Relaxed point defects in Ba3SrNb2O9 (P63/m)

Each is one defect in a periodic cell, named by the atoms that it adds and removes. Nearby atoms may have rearranged, and its site needn't be the most stable one. Unless it was free, the lattice is the bulk crystal's, which may come from another functional.

One Ba vacancy (Ba17Nb12O54Sr6, charge -1, atomic moments summing to 0.8 μB), loosely relaxed in r2SCAN:
89
Lattice="9.1153 5.2627 0 0 10.5254 0 0 0 15.4985" pbc="T T T"
Sr 0.008 0.099 0.027
Sr 6.098 10.46 0.01
Sr 2.885 5.227 0.079
O 0.579 8.378 1.025
O 3.337 3.148 1.224
O 7.494 11.889 1.306
O 6.009 8.5 1.396
O 7.347 5.746 1.617
O 4.464 6.149 1.701
O 4.446 11.104 1.693
O 1.615 11.193 1.673
Ba 5.931 3.499 1.763
O 1.251 5.725 1.832
Ba 3.129 8.758 1.867
Nb 9.049 12.347 2.24
Nb 6.099 6.934 2.422
Nb 3.021 12.224 2.389
O 7.994 13.381 3.661
O 1.894 2.642 3.829
O 1.456 7.663 3.839
Ba 6.008 10.421 3.794
O 8.842 10.8 3.757
Ba 0.049 0.134 3.867
Ba 3.058 5.24 3.871
O 7.437 7.536 3.868
O 4.788 7.932 3.948
O 4.534 12.84 3.868
O 5.778 5.421 4.03
O 2.926 10.673 4.063
Nb 0.115 7.12 5.265
Nb 6.021 7.009 5.422
Nb 3.081 12.29 5.394
Ba 9.093 8.797 5.632
Ba 6.123 14.027 5.811
O 7.533 11.691 5.903
Ba 3.081 8.841 6.015
O 1.308 5.925 6.117
O 1.405 1.344 6.232
O 3.447 3.492 6.157
O 6.464 8.727 6.174
O 7.324 5.903 6.281
O 0.287 8.716 6.251
O 4.276 11.234 6.442
O 4.474 6.623 6.455
Sr 6.195 10.57 7.708
Sr 0.003 0.069 7.767
Sr 3.008 5.25 7.758
O 4.682 9.281 9.192
O 1.818 9.907 9.217
O 7.926 9.971 9.24
O 1.658 3.965 9.259
O 4.799 4.619 9.293
O 2.664 7.111 9.303
O 8.707 7.111 9.309
O 5.807 12.375 9.323
O 7.705 14.615 9.34
Ba 6.063 7.005 9.575
Ba 3.098 12.275 9.583
Ba 0.01 7.076 9.743
Nb 0.02 3.522 10.117
Nb 3.085 8.795 10.115
Nb 6.087 3.535 10.182
O 1.197 2.518 11.61
O 0.277 5.075 11.575
Ba 9.1 5.318 11.649
O 4.239 7.788 11.619
O 1.566 8.261 11.64
O 7.623 8.271 11.603
O 3.32 10.341 11.559
Ba 6.09 10.563 11.644
O 4.603 2.969 11.658
O 6.298 5.094 11.66
Ba 3.021 5.285 11.653
O 7.284 13.088 11.705
Nb 2.997 8.807 13.102
Nb 9.086 8.819 13.09
Nb 6.037 3.552 13.173
Ba 3.025 1.811 13.666
Ba 6.031 7.057 13.658
Ba 9.079 12.374 13.806
O 1.619 4.102 13.872
O 8.726 7.144 13.924
O 4.634 9.38 13.905
O 1.741 9.994 13.899
O 7.82 10.003 13.872
O 4.747 4.684 14.016
O 7.637 14.639 14.043
O 2.693 7.181 14.056
O 5.696 12.427 14.057

One Ba vacancy (Ba17Nb12O54Sr6, charge +1, atomic moments summing to 0.8 μB), loosely relaxed in r2SCAN:
89
Lattice="9.1153 5.2627 0 0 10.5254 0 0 0 15.4985" pbc="T T T"
Sr 9.11 15.703 0.031
O 0.551 8.279 1.111
O 1.589 1.221 1.306
O 7.132 6.032 1.276
O 1.006 5.481 1.421
Ba 5.996 3.633 1.48
O 4.401 11.362 1.474
O 3.427 3.557 1.625
O 4.249 6.534 1.574
O 6.221 8.727 1.564
Ba 3.101 8.95 1.734
O 7.348 11.896 1.703
Ba 8.953 8.429 1.847
Nb 0.011 6.841 2.214
Nb 3.032 1.84 2.325
Nb 5.915 7.017 2.379
O 1.868 2.708 3.856
Ba 3.009 5.246 3.864
O 5.695 5.463 3.865
O 7.302 7.644 3.863
O 1.479 7.668 3.868
O 4.651 8.015 3.862
O 0.083 8.233 3.869
Ba 6.033 10.432 3.869
O 3.234 10.944 3.876
O 8.848 10.858 3.883
O 4.682 12.924 3.883
Nb 3.035 1.839 5.416
Nb 5.909 6.998 5.351
Nb 9.102 12.111 5.54
Ba 8.953 8.432 5.845
Ba 3.1 8.95 5.992
O 7.321 11.926 6.044
O 3.394 3.569 6.105
O 4.24 6.529 6.156
O 6.21 8.722 6.153
O 4.378 11.374 6.315
O 1.569 1.225 6.404
Ba 5.961 3.631 6.427
O 0.947 5.488 6.374
O 7.124 6.037 6.475
O 0.557 8.291 6.62
Sr 0.003 10.447 7.702
Sr 6.138 10.529 7.749
Sr 2.915 5.284 7.766
O 4.887 4.586 9.06
O 8.797 7.11 9.203
O 4.652 9.304 9.203
O 7.692 14.538 9.246
O 2.741 7.083 9.326
O 1.773 9.88 9.272
O 7.889 9.899 9.265
O 5.736 12.367 9.253
O 1.681 4.011 9.371
Ba 0.042 7.03 9.634
Ba 6.096 7.007 9.554
Ba 3.033 12.242 9.601
Nb 0.022 3.481 10.14
Nb 6.07 3.506 10.122
Nb 3.069 8.777 10.133
O 1.192 2.445 11.632
O 4.604 2.979 11.604
O 0.256 5.043 11.626
O 6.271 5.062 11.592
Ba 3.023 5.284 11.63
O 4.295 7.821 11.629
O 1.582 8.221 11.62
O 7.67 8.181 11.631
O 3.33 10.323 11.618
Ba 6.129 10.501 11.616
O 7.297 13.051 11.611
Ba 9.113 15.778 11.615
Nb 0.017 3.49 13.119
Nb 6.065 3.51 13.097
Nb 3.065 8.778 13.112
Ba 0.034 7.042 13.6
Ba 3.028 12.249 13.632
Ba 6.097 7.011 13.682
O 1.677 4.015 13.887
O 2.721 7.096 13.934
O 7.688 14.577 13.946
O 1.765 9.893 13.955
O 7.893 9.918 13.992
O 5.735 12.377 13.966
O 4.858 4.614 14.092
O 8.79 7.132 14.075
O 4.642 9.309 14.05
Sr 2.941 5.278 15.472
Sr 6.128 10.553 15.487

One interstitial Sr atom (Ba18Nb12O54Sr7, charge +2), loosely relaxed in r2SCAN:
91
Lattice="9.1153 5.2627 0 0 10.5254 0 0 0 15.4985" pbc="T T T"
Sr 6.159 10.672 0.104
Ba 6.114 4.028 0.45
O 4.731 6.463 1.125
O 1.713 1.374 1.321
O 1.065 5.862 1.337
O 7.551 6.032 1.516
O 7.397 12.375 1.512
O 0.57 8.791 1.566
O 6.486 8.775 1.637
Ba 3.191 8.816 1.679
O 3.822 3.444 1.824
O 4.55 11.191 1.863
Ba 0.003 3.474 1.975
Nb 6.102 7.03 2.316
Nb 0.049 7.111 2.354
Nb 3.108 12.279 2.517
Sr 6.087 13.621 3.241
O 5.89 5.41 3.697
O 4.796 7.813 3.734
O 8.656 10.783 3.677
Ba 0.056 0.038 3.784
O 1.513 7.405 3.826
O 1.903 2.706 3.892
Ba 3.012 5.21 3.851
O 2.799 10.673 3.876
O 7.509 7.543 3.984
Ba 6.026 10.211 4.024
O 8.19 13.406 4.067
O 4.483 12.685 4.447
Nb 6.082 6.745 5.322
Nb 9.073 12.113 5.38
Nb 2.936 12.081 5.58
Ba 3.045 8.513 5.771
O 1.137 1.053 5.997
O 1.227 5.53 5.967
O 4.41 6.094 6.001
Ba 8.996 8.584 6.14
O 7.266 5.621 6.248
O 7.418 11.552 6.152
O 6.17 8.399 6.3
O 0.512 8.211 6.589
O 3.931 10.822 6.57
Ba 5.897 13.886 6.619
O 3.115 3.019 6.788
Sr 2.898 5.286 7.71
Sr 0.066 10.358 7.707
Sr 6.004 10.353 7.756
O 4.916 4.617 8.942
O 8.791 7.205 8.988
O 5.666 12.415 9.007
O 7.691 14.425 9.12
O 2.859 7.12 9.306
O 7.832 9.947 9.273
Ba 2.986 1.791 9.409
O 1.577 4.178 9.355
O 1.783 9.922 9.351
Ba 6.039 7.01 9.524
O 4.727 9.312 9.473
Ba 0.077 6.981 9.558
Nb 6.053 3.495 9.968
Nb 9.076 8.74 10.091
Nb 3.042 8.803 10.218
O 6.303 5.052 11.417
O 1.177 2.502 11.536
O 4.597 2.949 11.45
O 7.639 8.182 11.535
O 7.26 13.017 11.509
Ba 2.955 5.317 11.617
O 1.594 8.156 11.621
Ba 0.035 10.532 11.61
Ba 6.11 10.476 11.571
O 0.191 5.065 11.665
O 3.348 10.283 11.706
O 4.273 7.779 11.794
Nb 6.061 3.519 12.838
Nb 9.107 8.789 13.078
Nb 3.078 8.735 13.203
Ba 3.033 12.256 13.483
Ba 6.1 7.084 13.632
Ba 9.087 12.298 13.599
O 4.773 4.644 13.812
O 1.716 9.911 13.85
O 7.623 14.681 13.837
O 1.63 3.988 13.924
O 8.768 7.081 13.866
O 7.795 9.842 13.985
O 5.745 12.504 13.963
O 2.583 7.105 14.073
O 4.543 9.299 14.29
Sr 2.941 5.205 15.494
Sr 0.167 10.607 15.456

One interstitial Sr atom (Ba18Nb12O54Sr7), loosely relaxed in r2SCAN:
91
Lattice="9.1153 5.2627 0 0 10.5254 0 0 0 15.4985" pbc="T T T"
Sr 0.005 0.047 0.019
Sr 2.99 5.251 0.019
Sr 6.111 10.489 0.018
Ba 6.069 14.027 0.204
O 1.467 1.346 1.497
O 1.117 5.849 1.482
O 6.505 8.55 1.47
O 0.387 8.68 1.504
O 4.297 11.112 1.522
O 4.42 6.496 1.555
O 3.719 3.429 1.677
O 7.175 5.566 1.69
O 7.312 12.034 1.679
Ba 3.038 8.771 1.794
Ba 9.109 8.765 1.912
Nb 6.05 6.966 2.423
Nb 3.087 12.277 2.416
Nb 9.087 12.321 2.407
Sr 6.075 3.512 3.151
O 1.48 7.549 3.844
O 1.887 2.801 3.879
Ba 2.953 5.313 3.923
O 7.56 7.486 3.866
O 4.876 8.028 3.864
Ba 6.071 10.428 3.94
Ba 0.09 10.572 3.937
O 2.764 10.726 3.855
O 8.779 10.758 3.874
O 4.505 12.647 4.033
O 8.067 13.371 4.022
O 5.657 5.556 4.058
Nb 6.073 7.007 5.449
Nb 3.057 12.284 5.442
Nb 9.101 12.289 5.431
Ba 0.005 3.508 5.922
Ba 3.033 8.771 5.865
O 1.356 1.221 6.141
O 1.307 5.829 6.133
O 6.475 8.752 6.132
O 3.379 3.39 6.343
O 7.338 5.919 6.34
O 7.523 11.753 6.326
O 4.489 6.636 6.418
O 0.446 8.607 6.374
O 4.19 11.09 6.381
Ba 6.082 3.516 6.857
Sr 2.974 5.315 7.801
Sr 6.068 10.446 7.799
Sr 0.079 10.554 7.802
O 4.874 4.659 9.075
O 5.682 12.418 9.076
O 7.673 14.501 9.074
O 1.62 4.023 9.313
O 8.755 7.118 9.307
O 7.866 9.914 9.306
O 2.67 7.111 9.354
O 4.661 9.284 9.351
O 1.782 9.917 9.358
Ba 6.069 6.989 9.537
Ba 3.067 12.283 9.543
Ba 9.099 12.305 9.55
Nb 0.001 3.511 10.186
Nb 6.076 3.509 10.156
Nb 3.042 8.771 10.213
O 4.467 2.908 11.479
O 6.357 5.205 11.48
O 7.406 12.951 11.482
Ba 0.033 0.032 11.637
Ba 2.991 5.279 11.636
Ba 6.088 10.482 11.638
O 1.189 2.498 11.673
O 0.28 5.049 11.669
O 4.23 7.766 11.696
O 1.57 8.242 11.699
O 7.643 8.247 11.669
O 3.315 10.311 11.694
Nb 6.076 3.51 12.715
Nb 3.035 8.776 13.192
Nb 9.113 8.773 13.169
Ba 6.058 6.968 13.551
Ba 3.088 12.295 13.552
Ba 9.079 12.32 13.561
O 4.711 4.6 13.828
O 5.811 12.308 13.824
O 7.7 14.67 13.83
O 1.624 3.963 14.047
O 7.907 9.959 14.042
O 2.626 7.133 14.074
O 8.686 7.144 14.055
O 4.67 9.241 14.061
O 1.814 9.958 14.062

One interstitial Sr atom (Ba18Nb12O54Sr7, charge -2), loosely relaxed in r2SCAN:
91
Lattice="9.1153 5.2627 0 0 10.5254 0 0 0 15.4985" pbc="T T T"
Sr 9.109 5.325 0.038
Sr 3.033 5.259 0.065
Sr 6.105 10.445 0.065
Ba 6.122 3.58 0.18
O 0.437 8.545 1.282
O 1.477 1.332 1.464
O 1.096 5.728 1.49
O 3.758 3.356 1.622
O 4.294 11.064 1.557
O 7.317 12.011 1.605
O 4.418 6.356 1.695
O 6.39 8.599 1.704
O 7.228 5.514 1.815
Ba 3.136 8.67 1.806
Ba 9.026 8.689 1.939
Nb 9.1 12.293 2.332
Nb 3.072 12.255 2.417
Nb 6.064 6.924 2.721
Sr 6.026 3.515 3.091
O 1.444 7.551 3.742
O 1.912 2.804 3.834
Ba 2.96 5.32 3.894
Ba 6.028 10.42 3.899
Ba 0.105 10.511 3.945
O 2.762 10.729 3.872
O 8.75 10.753 3.891
O 8.039 13.338 3.91
O 7.77 7.458 3.967
O 4.67 8.012 3.966
O 4.509 12.631 4.07
O 5.613 5.335 4.328
Nb 6.096 7.076 5.365
Nb 3.043 12.264 5.445
Nb 9.045 12.306 5.366
Ba 3.045 8.707 5.913
Ba 9.114 8.772 5.899
O 1.32 1.239 6.11
O 1.292 5.932 6.132
O 6.502 8.879 6.071
O 0.397 8.699 6.195
O 7.491 11.875 6.342
O 3.305 3.381 6.355
O 4.106 11.086 6.474
O 7.295 6.013 6.566
O 4.547 6.727 6.625
Ba 6.048 3.669 6.716
Sr 2.956 5.336 7.765
Sr 0.099 10.527 7.763
Sr 6.074 10.488 7.764
O 4.845 4.568 9.011
Ba 6.089 6.908 9.035
O 7.678 14.467 9.044
O 5.668 12.34 9.187
O 8.817 7.103 9.313
O 4.708 9.223 9.328
O 1.815 9.889 9.34
O 7.862 9.903 9.302
O 1.607 4.074 9.356
O 2.673 7.092 9.39
Ba 3.053 1.788 9.511
Ba 0.003 7.026 9.585
Nb 6.085 14.016 10.124
Nb 3.094 8.765 10.213
Nb 9.101 8.76 10.202
O 6.349 5.213 11.4
O 4.451 2.937 11.484
O 7.42 12.952 11.485
Ba 0.033 0.046 11.61
Ba 3.004 5.276 11.615
Ba 6.091 10.497 11.591
O 1.202 2.504 11.679
O 0.285 5.08 11.698
O 4.175 7.772 11.736
O 1.555 8.262 11.722
O 7.683 8.294 11.697
O 3.342 10.327 11.654
Nb 6.081 3.527 12.68
Nb 0.029 3.55 13.194
Nb 3.008 8.79 13.203
Ba 6.076 6.982 13.447
Ba 3.116 12.309 13.553
Ba 9.069 12.349 13.618
O 4.734 4.647 13.801
O 5.835 12.334 13.82
O 7.715 14.729 13.774
O 1.686 3.989 14.016
O 4.665 9.268 14.036
O 1.795 10.03 14.006
O 8.699 7.185 14.08
O 7.958 9.977 14.118
O 2.601 7.201 14.173

One interstitial Sr atom (Ba18Nb12O54Sr7, charge -1, atomic moments summing to 0.9 μB), loosely relaxed in r2SCAN:
91
Lattice="9.1153 5.2627 0 0 10.5254 0 0 0 15.4985" pbc="T T T"
Sr 0.01 0.06 0.017
Sr 3.025 5.247 0.046
Sr 6.104 10.464 0.038
Ba 6.129 3.56 0.187
O 0.418 8.578 1.329
O 1.478 1.329 1.471
O 1.115 5.754 1.499
O 3.762 3.364 1.633
O 6.408 8.568 1.625
O 4.299 11.056 1.562
O 7.318 12.003 1.622
O 4.429 6.373 1.677
O 7.218 5.544 1.788
Ba 3.098 8.692 1.787
Ba 9.053 8.709 1.922
Nb 9.098 12.299 2.346
Nb 3.081 12.254 2.414
Nb 6.061 6.933 2.62
Sr 6.028 3.509 3.114
O 1.9 2.802 3.832
O 1.458 7.553 3.76
Ba 2.945 5.313 3.9
O 7.686 7.469 3.943
O 4.739 8.006 3.945
Ba 6.039 10.413 3.893
Ba 0.097 10.533 3.934
O 2.757 10.726 3.874
O 8.758 10.756 3.89
O 8.049 13.349 3.921
O 4.504 12.627 4.061
O 5.651 5.416 4.266
Nb 6.071 7.062 5.445
Nb 3.037 12.275 5.443
Nb 9.048 12.305 5.376
Ba 0.001 3.525 5.906
Ba 3.01 8.741 5.878
O 1.313 1.248 6.11
O 1.301 5.934 6.135
O 6.494 8.854 6.069
O 0.378 8.699 6.214
O 3.319 3.405 6.324
O 7.492 11.837 6.331
O 4.106 11.098 6.467
O 7.271 6.034 6.573
O 4.536 6.748 6.602
Ba 6.061 3.611 6.778
Sr 2.959 5.332 7.781
Sr 0.098 10.536 7.78
Sr 6.061 10.467 7.776
O 4.853 4.58 9.019
O 7.672 14.472 9.041
Ba 6.093 6.909 9.244
O 5.672 12.356 9.151
O 1.614 4.058 9.34
O 8.81 7.097 9.322
O 4.707 9.22 9.341
O 1.81 9.88 9.335
O 7.867 9.898 9.289
O 2.676 7.084 9.398
Ba 3.055 1.773 9.527
Ba 0.001 7.027 9.577
Nb 6.084 14.01 10.134
Nb 3.086 8.761 10.216
Nb 9.108 8.764 10.194
O 6.349 5.211 11.411
O 4.463 2.927 11.483
O 7.418 12.954 11.48
Ba 0.048 0.039 11.621
Ba 2.998 5.271 11.62
Ba 6.092 10.488 11.602
O 1.204 2.507 11.679
O 0.277 5.07 11.682
O 4.194 7.764 11.731
O 1.565 8.249 11.725
O 7.672 8.274 11.679
O 3.335 10.321 11.653
Nb 6.085 3.526 12.691
Nb 0.023 3.539 13.181
Nb 3.016 8.782 13.2
Ba 6.076 6.981 13.47
Ba 3.116 12.307 13.546
Ba 9.072 12.337 13.598
O 4.737 4.637 13.813
O 5.839 12.333 13.825
O 7.717 14.72 13.782
O 1.671 3.99 14.017
O 4.671 9.267 14.033
O 1.807 10.022 14.009
O 8.698 7.178 14.073
O 7.944 9.97 14.091
O 2.607 7.199 14.18

One interstitial Sr atom (Ba18Nb12O54Sr7, charge +1, atomic moments summing to 0.9 μB), loosely relaxed in r2SCAN:
91
Lattice="9.1153 5.2627 0 0 10.5254 0 0 0 15.4985" pbc="T T T"
Sr 0.004 0.055 0.034
Sr 2.985 5.245 0.034
Sr 6.119 10.485 0.033
Ba 6.071 14.025 0.287
O 1.478 1.354 1.484
O 1.109 5.856 1.471
O 6.506 8.539 1.462
O 0.377 8.685 1.507
O 4.305 11.117 1.523
O 4.423 6.487 1.554
O 3.734 3.43 1.682
O 7.171 5.554 1.697
O 7.306 12.044 1.684
Ba 3.039 8.77 1.798
Ba 9.11 8.767 1.929
Nb 6.049 6.964 2.429
Nb 3.089 12.277 2.42
Nb 9.087 12.323 2.412
Sr 6.075 3.512 3.205
O 1.476 7.551 3.843
O 1.893 2.799 3.879
Ba 2.951 5.317 3.921
O 7.555 7.482 3.871
O 4.876 8.024 3.864
Ba 6.069 10.424 3.935
Ba 0.094 10.572 3.934
O 2.766 10.729 3.852
O 8.779 10.764 3.876
O 8.069 13.376 4.039
O 5.652 5.556 4.075
O 4.509 12.642 4.051
Nb 3.053 12.28 5.448
Nb 9.105 12.288 5.438
Nb 6.071 7.013 5.456
Ba 0.005 3.509 5.908
Ba 3.032 8.771 5.854
O 1.351 1.222 6.144
O 1.308 5.826 6.137
O 6.477 8.755 6.137
O 7.523 11.764 6.337
O 3.386 3.384 6.354
O 7.326 5.914 6.354
O 4.489 6.644 6.427
O 0.45 8.604 6.382
O 4.182 11.087 6.39
Ba 6.081 3.516 6.73
Sr 2.971 5.316 7.789
Sr 6.067 10.445 7.786
Sr 0.081 10.555 7.789
O 4.914 4.665 9.033
O 5.655 12.449 9.036
O 7.66 14.463 9.036
O 1.621 4.037 9.324
O 8.765 7.108 9.32
O 7.851 9.909 9.319
O 2.693 7.101 9.37
O 4.659 9.31 9.366
O 1.761 9.903 9.372
Ba 6.071 7.025 9.533
Ba 3.034 12.269 9.541
Ba 0.012 7.02 9.55
Nb 6.076 3.509 10.056
Nb 0 3.51 10.186
Nb 3.042 8.772 10.219
O 4.518 2.927 11.457
O 6.347 5.151 11.457
O 7.361 12.982 11.46
Ba 0.047 0.041 11.644
Ba 2.978 5.287 11.644
Ba 6.087 10.466 11.645
O 1.199 2.505 11.672
O 0.269 5.054 11.669
O 4.237 7.773 11.701
O 1.57 8.232 11.704
O 7.644 8.235 11.669
O 3.305 10.315 11.698
Nb 6.076 3.511 12.738
Nb 3.034 8.775 13.196
Nb 9.114 8.773 13.169
Ba 6.058 6.985 13.564
Ba 3.075 12.286 13.566
Ba 9.094 12.311 13.574
O 4.748 4.567 13.833
O 5.822 12.355 13.829
O 7.655 14.656 13.833
O 1.63 3.973 14.032
O 8.694 7.134 14.04
O 7.897 9.956 14.029
O 2.646 7.122 14.068
O 4.669 9.264 14.055
O 1.796 9.946 14.057

Nb in place of one Sr atom (Ba18Nb13O54Sr5, charge +3), loosely relaxed in r2SCAN:
90
Lattice="9.1153 5.2627 0 0 10.5254 0 0 0 15.4985" pbc="T T T"
Nb 9.094 5.27 0.001
Sr 6.087 10.529 0.036
O 1.415 0.865 1.209
O 3.257 3.167 1.167
O 7.652 6.01 1.185
O 1.102 6.082 1.162
O 4.717 6.464 1.201
O 0.066 8.837 1.181
Ba 2.89 8.723 1.435
O 6.627 8.669 1.448
Ba 0.119 3.418 1.456
Ba 6.089 3.651 1.461
O 4.244 10.958 1.507
O 7.36 11.893 1.533
Nb 3.082 12.208 2.338
Nb 9.042 12.272 2.33
Nb 6.082 7.097 2.357
O 1.421 7.675 3.633
O 4.881 7.999 3.619
O 8.886 10.772 3.642
O 4.464 12.833 3.632
O 1.76 2.654 3.651
O 5.94 5.462 3.662
Ba 6.083 10.542 3.746
Ba 3.034 5.256 3.823
Ba 0.003 10.519 3.781
O 7.565 7.529 3.854
O 2.738 10.731 3.864
O 7.924 13.316 3.862
Nb 2.948 1.73 5.305
Nb 6.159 6.943 5.315
Nb 0.023 7.111 5.299
Ba 3.126 8.748 5.676
Ba 9.1 8.863 5.678
Ba 6.016 13.969 5.687
O 3.301 3.494 5.961
O 1.382 5.934 5.957
O 4.447 6.381 5.954
O 1.355 1.316 6.192
O 7.307 5.777 6.208
O 6.346 8.63 6.172
O 0.467 8.706 6.175
O 4.316 11.254 6.17
O 7.592 11.7 6.18
Sr 3.041 5.266 7.704
Sr 0.014 10.52 7.753
Sr 6.079 10.523 7.794
O 1.528 4.086 9.311
O 4.806 4.542 9.328
O 8.654 7.084 9.308
O 2.769 7.151 9.325
O 1.803 10.005 9.332
O 7.762 14.476 9.301
O 4.664 9.414 9.523
O 7.738 9.855 9.545
O 5.814 12.298 9.536
Ba 3.102 1.806 9.819
Ba 0.018 6.931 9.82
Ba 5.997 7.044 9.823
Nb 9.099 8.673 10.187
Nb 2.973 8.827 10.202
Nb 6.171 14.061 10.19
O 1.189 2.473 11.634
O 6.375 5.055 11.639
O 1.544 8.25 11.65
Ba 0.003 10.524 11.714
Ba 6.067 10.519 11.675
Ba 3.047 5.277 11.755
O 4.223 7.825 11.848
O 3.178 10.336 11.848
O 7.357 13.134 11.843
O 4.648 2.956 11.872
O 0.245 5.022 11.859
O 7.698 8.11 11.859
Nb 0.078 3.531 13.151
Nb 6.028 3.566 13.155
Nb 3 8.719 13.169
O 1.744 3.882 13.991
O 4.898 4.82 14.019
O 2.526 7.079 14.005
Ba 3.018 12.138 14.045
Ba 9.017 12.376 14.031
Ba 6.204 7.082 14.052
O 9.064 6.923 14.319
O 4.415 9.298 14.299
O 1.499 9.741 14.303
O 8.003 9.693 14.321
O 5.871 12.607 14.327
O 7.732 14.902 14.286
Sr 3.035 5.255 15.463

Nb in place of one Sr atom (Ba18Nb13O54Sr5, charge +1, atomic moments summing to 1.8 μB), loosely relaxed in r2SCAN:
90
Lattice="9.1153 5.2627 0 0 10.5254 0 0 0 15.4985" pbc="T T T"
Nb 0.001 10.524 0
Sr 6.084 10.527 0.035
O 3.317 3.24 1.246
O 7.548 6.004 1.227
O 0.094 8.756 1.246
O 1.428 0.968 1.279
O 1.17 6.009 1.295
O 4.63 6.488 1.279
Ba 2.944 8.736 1.511
O 6.562 8.685 1.49
O 4.262 11.011 1.519
Ba 0.063 3.472 1.556
Ba 6.079 3.556 1.555
O 7.396 11.803 1.562
Nb 6.143 7.015 2.311
Nb 3.003 12.205 2.31
Nb 9.07 12.336 2.318
O 1.756 2.681 3.676
O 5.921 5.429 3.677
O 1.448 7.664 3.685
O 4.912 7.957 3.705
O 8.891 10.785 3.748
O 4.441 12.825 3.719
Ba 3.03 5.262 3.828
O 7.583 7.542 3.844
Ba 0.001 10.513 3.823
Ba 6.079 10.521 3.757
O 2.75 10.712 3.86
O 7.907 13.309 3.859
Nb 6.126 6.99 5.291
Nb 3.001 12.252 5.297
Nb 9.113 12.319 5.305
Ba 6.029 3.486 5.703
Ba 0.013 3.559 5.712
Ba 3.076 8.733 5.692
O 3.305 3.47 6.028
O 1.357 5.93 6.045
O 4.459 6.387 6.014
O 1.372 1.273 6.154
O 7.331 5.814 6.153
O 6.372 8.644 6.192
O 0.42 8.699 6.156
O 4.304 11.208 6.202
O 7.553 11.724 6.213
Sr 3.047 5.265 7.71
Sr 0.002 10.524 7.749
Sr 6.073 10.52 7.787
O 1.567 4.061 9.284
O 4.815 4.578 9.296
O 2.747 7.14 9.307
O 8.702 7.086 9.343
O 1.787 9.969 9.344
O 7.747 14.514 9.345
O 4.66 9.399 9.482
O 7.763 9.854 9.451
O 5.815 12.316 9.468
Ba 6.045 7.052 9.805
Ba 9.105 12.227 9.785
Ba 3.09 12.298 9.794
Nb 0.007 3.467 10.193
Nb 6.118 3.534 10.201
Nb 2.994 8.794 10.207
O 1.214 2.477 11.64
O 6.369 5.074 11.639
Ba 0.004 0.01 11.673
O 0.228 5.001 11.748
Ba 3.04 5.264 11.74
O 1.536 8.242 11.655
Ba 6.089 10.524 11.671
O 4.679 2.961 11.778
O 4.208 7.829 11.793
O 7.671 8.121 11.812
O 3.197 10.356 11.82
O 7.364 13.105 11.822
Nb 0.049 3.448 13.179
Nb 6.118 3.58 13.188
Nb 2.975 8.771 13.187
O 1.72 3.984 13.938
Ba 3.04 12.232 13.941
Ba 9.057 12.312 13.941
O 4.856 4.772 13.98
Ba 6.173 7.049 13.985
O 2.559 7.102 14.01
O 4.489 9.3 14.217
O 7.947 9.777 14.2
O 5.802 12.544 14.249
O 7.692 14.817 14.219
O 9.024 7.03 14.252
O 1.571 9.782 14.271
Sr 3.035 5.258 15.463

Nb in place of one Sr atom (Ba18Nb13O54Sr5, charge -1, atomic moments summing to 1.8 μB), loosely relaxed in r2SCAN:
90
Lattice="9.1153 5.2627 0 0 10.5254 0 0 0 15.4985" pbc="T T T"
Nb 0.002 10.525 -0.001
Sr 6.074 10.524 0.031
O 1.457 0.976 1.272
O 3.324 3.267 1.27
O 1.197 5.999 1.318
O 7.531 6.026 1.266
O 4.601 6.504 1.314
O 0.111 8.755 1.251
Ba 0.062 3.455 1.526
Ba 6.095 3.566 1.522
Ba 2.951 8.742 1.532
O 6.544 8.706 1.513
O 4.285 11.006 1.54
O 7.401 11.81 1.538
Nb 6.165 7.004 2.316
Nb 3 12.2 2.316
Nb 9.077 12.343 2.322
O 1.756 2.696 3.693
O 5.9 5.425 3.7
O 1.475 7.663 3.704
Ba 6.084 10.518 3.742
Ba 3.045 5.257 3.811
O 4.913 7.969 3.769
Ba 0.009 10.516 3.814
O 8.881 10.758 3.764
O 4.471 12.828 3.752
O 7.592 7.542 3.854
O 2.743 10.687 3.863
O 7.9 13.323 3.851
Nb 0.005 7.044 5.278
Nb 6.113 7.001 5.295
Nb 3.018 12.253 5.277
Ba 0.02 3.547 5.712
Ba 6.04 3.49 5.706
Ba 3.07 8.736 5.715
O 1.384 1.262 6.149
O 3.32 3.461 6.053
O 7.338 5.811 6.143
O 1.354 5.918 6.057
O 4.465 6.396 6.064
O 6.403 8.635 6.225
O 0.415 8.693 6.152
O 4.307 11.193 6.201
O 7.555 11.726 6.204
Sr 3.039 5.254 7.719
Sr 0.002 10.524 7.749
Sr 6.08 10.531 7.779
O 1.564 4.058 9.293
O 4.812 4.593 9.296
O 2.716 7.149 9.273
O 8.704 7.092 9.345
O 7.736 14.523 9.349
O 4.654 9.389 9.433
O 7.765 9.867 9.441
O 1.78 9.974 9.354
O 5.799 12.325 9.444
Ba 6.048 7.05 9.785
Ba 9.1 12.238 9.787
Ba 3.079 12.294 9.793
Nb 6.101 3.533 10.22
Nb 9.114 8.741 10.218
Nb 3.006 8.784 10.202
O 1.218 2.463 11.647
O 6.377 5.099 11.634
O 1.527 8.244 11.644
O 4.648 2.958 11.745
O 0.238 5.025 11.733
Ba 9.11 5.269 11.683
O 4.206 7.817 11.729
Ba 6.073 10.528 11.685
Ba 3.035 5.268 11.754
O 7.645 8.124 11.795
O 3.218 10.36 11.798
O 7.363 13.089 11.805
Nb 0.042 3.442 13.177
Nb 6.119 3.585 13.181
Nb 2.954 8.782 13.182
O 1.718 3.976 13.959
O 4.834 4.78 13.957
Ba 6.167 7.044 13.964
O 2.575 7.08 13.985
Ba 3.024 12.22 13.976
Ba 9.057 12.332 13.972
O 9.008 7.032 14.247
O 4.518 9.282 14.183
O 1.587 9.76 14.231
O 7.924 9.788 14.182
O 5.795 12.517 14.225
O 7.662 14.81 14.226
Sr 3.045 5.262 15.467
